Relaxed structures from a DFT study of N on O's site next to N on O's site in Cu2O (Pn-3m)

They can include metastable forms, forms that only their symmetry keeps from distorting, and reference structures, such as a clean host or a free molecule. Many lattices were held, and may come from another functional. Learned potentials proposed many of the starting structures, and made any amorphous part.

A supercell with the defect (48 Cu, 2 N and 22 O atoms, charge -1, net moment 1 μB), relaxed in r2SCAN:
72
Lattice="8.494 -4.247 -4.247 -8.494 -4.247 -4.247 4.247 4.247 -8.494" pbc="T T T"
Cu 4.253 -2.143 -14.866
Cu 0.027 -2.129 -14.835
N 3.199 -5.361 -13.8
O 3.201 -1.094 -13.782
Cu 4.24 -4.32 -12.756
Cu -2.107 -2.104 -12.754
Cu 2.122 -2.143 -12.722
Cu 6.366 -2.116 -12.745
Cu 4.256 -0.008 -12.737
O 1.04 -3.185 -11.657
O 5.306 -3.204 -11.706
O 9.581 1.039 -11.632
Cu 2.122 -4.241 -10.604
Cu -0.015 -2.117 -10.602
Cu 4.243 -2.147 -10.643
Cu 8.482 -2.119 -10.633
Cu 10.629 -0.094 -10.594
Cu -2.12 0.012 -10.623
Cu 2.124 0.003 -10.616
Cu 6.363 0.005 -10.617
O -1.097 -5.313 -9.559
O 3.211 -5.305 -9.564
O 3.185 -1.083 -9.581
O 7.42 -1.064 -9.558
O -1.08 -1.06 -9.544
Cu 2.141 -6.359 -8.509
Cu -0.025 -4.257 -8.505
Cu 4.243 -4.231 -8.487
Cu -2.124 -2.145 -8.475
Cu 2.109 -2.139 -8.519
Cu 6.353 -2.116 -8.492
Cu -0.01 0.001 -8.495
Cu 4.251 -0.004 -8.531
Cu 8.473 0.004 -8.483
Cu 2.119 2.129 -8.512
O 1.077 -7.421 -7.455
O 1.038 -3.192 -7.451
O 1.051 1.069 -7.451
O 5.313 1.071 -7.478
O -3.17 -3.23 -7.415
O 5.284 -3.157 -7.418
Cu -2.109 -4.282 -6.352
Cu -6.363 -4.229 -6.365
Cu 2.119 -4.213 -6.365
Cu 6.361 -4.228 -6.38
Cu -4.228 -2.147 -6.367
Cu -0.024 -2.132 -6.383
Cu 8.471 -2.119 -6.366
Cu -2.129 -0.004 -6.382
Cu 6.358 0.004 -6.4
Cu 4.219 2.079 -6.352
Cu 4.244 -6.336 -6.35
Cu 4.215 -2.065 -6.348
Cu 2.145 0.043 -6.34
O -5.282 -5.285 -5.305
O 3.177 -5.272 -5.294
O -1.07 -1.059 -5.311
N 3.16 -1.034 -5.311
Cu 2.128 -2.067 -4.251
Cu 4.197 0.016 -4.273
Cu 2.167 2.078 -4.27
Cu -4.235 -4.225 -4.229
Cu 4.248 -4.222 -4.222
Cu -2.13 -2.108 -4.238
Cu 6.371 -2.148 -4.227
Cu -0.012 0.007 -4.24
O -3.186 -3.157 -3.158
O 1.066 -3.177 -3.193
O 1.043 1.071 -3.169
Cu -0.003 -2.117 -2.139
O -1.065 -1.052 -1.084
Cu 0.01 0.012 -0.028

A supercell with the defect (48 Cu, 2 N and 22 O atoms, charge -1, net moment 1 μB), relaxed in HSE06:
72
Lattice="8.494 -4.247 -4.247 -8.494 -4.247 -4.247 4.247 4.247 -8.494" pbc="T T T"
Cu 4.249 -2.143 -14.86
Cu 0.03 -2.134 -14.849
N 3.201 -5.398 -13.8
O 3.209 -1.087 -13.769
Cu 4.239 -4.34 -12.759
Cu -2.098 -2.107 -12.766
Cu 6.357 -2.123 -12.752
Cu 2.13 -2.16 -12.732
Cu 8.496 0.016 -12.719
O 1.045 -3.212 -11.679
O 5.292 -3.208 -11.716
O 9.586 1.021 -11.632
Cu -0.026 -6.358 -10.595
Cu 2.128 -4.253 -10.611
Cu 6.354 -4.248 -10.633
Cu -0.012 -2.141 -10.629
Cu 4.241 -2.145 -10.648
Cu 8.465 -2.135 -10.64
Cu 10.634 -0.117 -10.595
Cu -2.136 -0.003 -10.64
Cu 2.123 0.003 -10.621
Cu 6.364 0.014 -10.633
O -1.082 -1.082 -9.581
O 3.189 -1.077 -9.585
O 7.401 -1.074 -9.573
O -1.092 -5.305 -9.534
O 3.213 -5.29 -9.538
Cu -2.125 -6.392 -8.462
Cu 2.136 -6.354 -8.498
Cu -4.292 -4.169 -8.52
Cu -0.017 -4.245 -8.489
Cu 4.248 -4.216 -8.464
Cu -2.126 -2.143 -8.486
Cu 2.119 -2.123 -8.508
Cu 6.348 -2.117 -8.486
Cu -0.027 -0.02 -8.521
Cu 4.255 -0.004 -8.527
Cu 8.477 -0.022 -8.506
Cu 2.107 2.114 -8.509
O 1.063 -7.422 -7.46
O 1.022 1.049 -7.468
O 5.332 1.066 -7.483
O -3.159 -3.208 -7.391
O 1.046 -3.176 -7.441
O 5.29 -3.147 -7.391
Cu 4.236 -6.343 -6.352
Cu -6.364 -4.233 -6.368
Cu 2.12 -4.21 -6.362
Cu 6.359 -4.231 -6.361
Cu -4.227 -2.125 -6.35
Cu -0.014 -2.113 -6.373
Cu 6.363 0.002 -6.384
Cu -2.102 -4.276 -6.339
Cu 4.229 -2.031 -6.34
Cu 2.142 0.071 -6.344
Cu 4.222 2.039 -6.347
O -5.275 -5.288 -5.317
O 3.173 -5.278 -5.294
O -1.079 -1.049 -5.31
N 3.176 -0.981 -5.308
Cu 2.138 -2.031 -4.257
Cu 2.167 2.044 -4.272
Cu -4.232 -4.228 -4.237
Cu 0.02 -4.238 -4.243
Cu -2.133 -2.105 -4.238
Cu -0.017 0.013 -4.237
O -3.19 -3.16 -3.161
O 1.081 -3.152 -3.207
O 1.031 1.075 -3.154
Cu 0.004 -2.114 -2.142
O -1.071 -1.071 -1.078
Cu -0.007 -0.003 -0.016

A supercell with the defect (48 Cu, 2 N and 22 O atoms, charge -1, net moment 1 μB), relaxed in PBEsol:
72
Lattice="8.494 -4.247 -4.247 -8.494 -4.247 -4.247 4.247 4.247 -8.494" pbc="T T T"
Cu 0.013 -2.125 -14.852
N 3.196 -5.345 -13.824
O 3.202 -1.081 -13.789
Cu 4.214 -4.304 -12.761
Cu -2.098 -2.112 -12.75
Cu 2.13 -2.14 -12.729
Cu 6.354 -2.126 -12.74
Cu 4.254 -0.005 -12.733
Cu 8.485 0.011 -12.723
O 1.048 -3.187 -11.668
O 5.288 -3.206 -11.698
O 9.565 1.041 -11.648
Cu 2.136 -4.229 -10.603
Cu 6.357 -4.248 -10.625
Cu -0.013 -2.125 -10.613
Cu 4.237 -2.139 -10.632
Cu 8.478 -2.128 -10.642
Cu 10.622 -0.074 -10.602
Cu -2.132 0.008 -10.626
Cu 2.127 0.005 -10.614
Cu 6.361 -0.002 -10.614
O 3.219 -5.292 -9.554
O -1.087 -1.073 -9.558
O 3.19 -1.067 -9.566
O 7.425 -1.071 -9.562
O -1.078 -5.318 -9.548
Cu 2.15 -6.352 -8.502
Cu -0.013 -4.255 -8.495
Cu 4.257 -4.225 -8.474
Cu -2.133 -2.144 -8.478
Cu 2.116 -2.129 -8.507
Cu 6.363 -2.12 -8.487
Cu -0.023 -0.009 -8.507
Cu 4.26 0.004 -8.511
Cu 8.479 -0.004 -8.488
Cu 2.111 2.12 -8.51
O 1.075 -7.417 -7.461
O 1.04 1.053 -7.459
O 5.331 1.068 -7.459
O -3.18 -3.224 -7.416
O 1.044 -3.184 -7.442
O 5.297 -3.154 -7.404
Cu 0.009 -6.375 -6.382
Cu 4.237 -6.354 -6.355
Cu -2.113 -4.268 -6.351
Cu -6.36 -4.228 -6.374
Cu 2.12 -4.217 -6.36
Cu 6.369 -4.236 -6.375
Cu -4.233 -2.137 -6.367
Cu -0.02 -2.119 -6.38
Cu 8.483 -2.123 -6.363
Cu 6.376 -0.004 -6.389
Cu 4.23 2.1 -6.365
Cu 4.209 -2.078 -6.337
Cu 2.129 0.019 -6.348
O -5.288 -5.288 -5.308
O 3.171 -5.295 -5.296
O -1.071 -1.051 -5.309
N 3.155 -1.04 -5.309
Cu 2.125 -2.078 -4.255
Cu 4.193 -0.003 -4.259
Cu 2.17 2.104 -4.275
Cu -4.235 -4.23 -4.236
Cu -2.13 -2.106 -4.24
Cu 6.366 -2.146 -4.233
Cu -0.007 0.013 -4.24
O -3.185 -3.165 -3.166
O 1.065 -3.181 -3.186
O 1.055 1.08 -3.177
Cu -0.006 -2.126 -2.133
O -1.065 -1.062 -1.075
Cu 0.01 0.011 -0.029

A supercell with the defect (48 Cu, 2 N and 22 O atoms, charge -1, net moment 1 μB), relaxed in RPBE:
72
Lattice="8.494 -4.247 -4.247 -8.494 -4.247 -4.247 4.247 4.247 -8.494" pbc="T T T"
Cu 4.257 -2.133 -14.867
Cu 0.018 -2.131 -14.844
N 3.217 -5.367 -13.811
O 3.216 -1.106 -13.748
Cu 4.233 -4.317 -12.758
Cu -2.092 -2.088 -12.776
Cu 6.36 -2.118 -12.754
Cu 2.123 -2.16 -12.706
Cu 4.266 0.001 -12.721
O 1.023 -3.2 -11.657
O 5.307 -3.209 -11.709
O 9.573 1.018 -11.619
O 1.062 1.078 -11.635
Cu -0.032 -6.35 -10.602
Cu 2.13 -4.237 -10.608
Cu -0.033 -2.119 -10.613
Cu 4.259 -2.149 -10.632
Cu 8.469 -2.142 -10.65
Cu 10.63 -0.104 -10.585
Cu -2.142 0.031 -10.643
Cu 2.129 -0.011 -10.605
Cu 6.369 0.003 -10.619
O 3.25 -5.281 -9.578
O -1.125 -1.072 -9.57
O 3.204 -1.083 -9.567
O 7.417 -1.085 -9.568
O 3.189 3.181 -9.558
O -1.117 -5.316 -9.539
Cu 0.016 -8.475 -8.524
Cu 2.162 -6.324 -8.524
Cu -0.03 -4.258 -8.502
Cu 4.267 -4.221 -8.471
Cu -2.142 -2.161 -8.475
Cu -6.325 -2.145 -8.515
Cu 2.11 -2.127 -8.513
Cu 6.356 -2.129 -8.485
Cu -0.045 -0.02 -8.523
Cu 4.265 0.005 -8.521
Cu 8.468 -0.017 -8.492
Cu 2.113 2.113 -8.509
O 1.08 -7.384 -7.485
O 1.028 -3.18 -7.457
O 1.023 1.044 -7.482
O 5.341 1.085 -7.489
O -3.159 -3.264 -7.402
O 5.295 -3.154 -7.383
Cu 4.231 -6.341 -6.354
Cu -6.365 -4.205 -6.384
Cu 2.117 -4.196 -6.373
Cu 6.369 -4.241 -6.36
Cu -4.21 -2.151 -6.375
Cu -0.029 -2.126 -6.377
Cu -2.131 -0.008 -6.376
Cu 2.12 0.032 -6.366
Cu 6.355 0.004 -6.394
Cu 4.24 2.089 -6.371
Cu -2.096 -4.298 -6.322
Cu 4.209 -2.063 -6.334
O -5.277 -5.26 -5.329
O 3.167 -5.267 -5.304
O -1.074 -1.061 -5.296
N 3.148 -1.015 -5.325
Cu 2.132 -2.053 -4.258
Cu 4.199 -0.001 -4.267
Cu -4.227 -4.226 -4.23
Cu 4.238 -4.225 -4.226
Cu 6.357 -2.159 -4.21
Cu -2.126 -2.121 -4.224
Cu -0.017 0.02 -4.234
O 1.084 -3.163 -3.191
O 1.033 1.102 -3.173
Cu 0.007 -2.117 -2.132

A supercell with the defect (80 Cu, 2 N and 38 O atoms, charge -1, net moment 1 μB), relaxed in r2SCAN:
120
Lattice="-8.494 4.247 8.494 8.494 -8.494 4.247 8.494 4.247 8.494" pbc="T T T"
Cu 2.124 -0.001 2.118
O 3.189 -1.061 3.177
Cu 4.255 -4.231 4.241
Cu 2.115 -2.131 4.228
Cu 0.006 -0.004 4.243
Cu 4.264 -0.004 4.235
Cu 2.129 2.104 4.249
Cu 6.349 -6.359 4.27
Cu -2.105 2.124 4.253
O 5.317 -3.159 5.298
O 1.086 1.031 5.312
O -3.163 1.064 5.327
O 5.33 1.058 5.298
Cu 8.495 -6.363 6.369
Cu 6.37 -4.228 6.365
Cu 4.203 -2.164 6.425
Cu 2.138 -0.081 6.377
Cu -2.118 -0.01 6.387
Cu 6.39 -0.004 6.366
Cu -4.234 2.126 6.385
Cu 0.017 2.089 6.366
Cu 4.258 2.093 6.379
O 7.435 -5.298 7.426
O -1.069 -1.082 7.446
O 7.435 -1.079 7.437
O -5.31 3.187 7.438
O -1.048 3.158 7.421
O 3.199 3.157 7.443
O 7.427 3.171 7.447
N 3.162 -1.106 7.451
Cu 4.198 -4.206 8.438
Cu 8.504 -4.251 8.493
Cu 2.137 -2.166 8.488
Cu 6.369 -2.148 8.499
Cu 10.622 -2.134 8.498
Cu 4.219 -0.065 8.476
Cu -0.019 -0.005 8.512
Cu 8.494 -0.01 8.49
Cu -2.116 2.107 8.487
Cu 2.127 2.096 8.5
Cu 6.354 2.107 8.497
Cu -4.247 4.248 8.495
Cu 0.001 4.231 8.481
Cu 4.239 4.244 8.506
Cu 8.489 4.243 8.5
O 5.276 1.049 9.542
O 1.025 -3.179 9.593
O 5.312 -3.214 9.566
O 9.576 -3.208 9.564
O -3.186 1.058 9.554
O 1.042 1.065 9.572
O 9.55 1.059 9.552
Cu 6.377 -4.273 10.615
Cu 10.637 -4.268 10.631
Cu 2.113 -4.237 10.632
Cu -0.025 -2.112 10.647
Cu 4.252 -2.14 10.624
Cu 8.497 -2.141 10.606
Cu 12.736 -2.132 10.625
Cu -2.13 0.005 10.63
Cu 2.122 0.009 10.627
Cu 6.346 -0.009 10.594
Cu 10.616 0.001 10.614
Cu -4.246 2.123 10.613
Cu 0 2.142 10.63
Cu 4.237 2.131 10.606
Cu 8.488 2.129 10.608
Cu -2.115 4.265 10.626
Cu 2.13 4.278 10.614
Cu 6.355 4.266 10.618
O 7.416 -1.075 11.643
O 3.188 -1.063 11.682
O 11.683 -1.055 11.674
O -1.078 -1.046 11.711
O -1.045 3.215 11.693
O 3.2 3.216 11.672
O 7.428 3.199 11.664
Cu 2.123 -2.121 12.742
Cu 6.365 -2.128 12.725
Cu 10.616 -2.128 12.727
Cu 4.245 0.005 12.738
Cu 8.469 -0.008 12.706
Cu -2.113 2.15 12.744
Cu 2.143 2.144 12.73
Cu 6.37 2.137 12.731
Cu 0.024 4.278 12.749
Cu 4.261 4.277 12.738
Cu 0.005 0.016 12.752
O 1.059 -3.183 13.804
O 5.312 -3.184 13.802
O 9.541 -3.188 13.784
O 13.774 -3.17 13.818
O 1.086 1.08 13.796
O 5.307 1.073 13.792
O 9.521 1.057 13.761
O 1.09 5.339 13.805
Cu 8.481 -2.121 14.847
Cu 8.475 2.112 14.848
Cu 4.246 -2.125 14.864
Cu 12.717 -2.057 14.883
Cu 2.129 0.003 14.861
Cu 6.367 0.008 14.853
Cu 10.63 0.043 14.867
Cu 0.011 2.122 14.865
Cu 4.245 2.129 14.859
Cu 2.132 4.262 14.865
Cu 0.005 6.371 14.871
O 3.179 -1.068 15.927
O 7.427 -1.05 15.915
N 11.652 -1.018 15.905
O 3.179 3.182 15.925
Cu 6.376 -2.116 16.978
Cu 10.634 -2.044 16.985
Cu 4.24 -0.014 16.997
Cu 8.473 0.01 17.003
Cu 6.363 2.106 16.999
Cu 4.245 4.245 16.984
Cu 2.122 6.371 16.991
O 5.301 1.045 18.063
Cu 6.366 -0.018 19.121
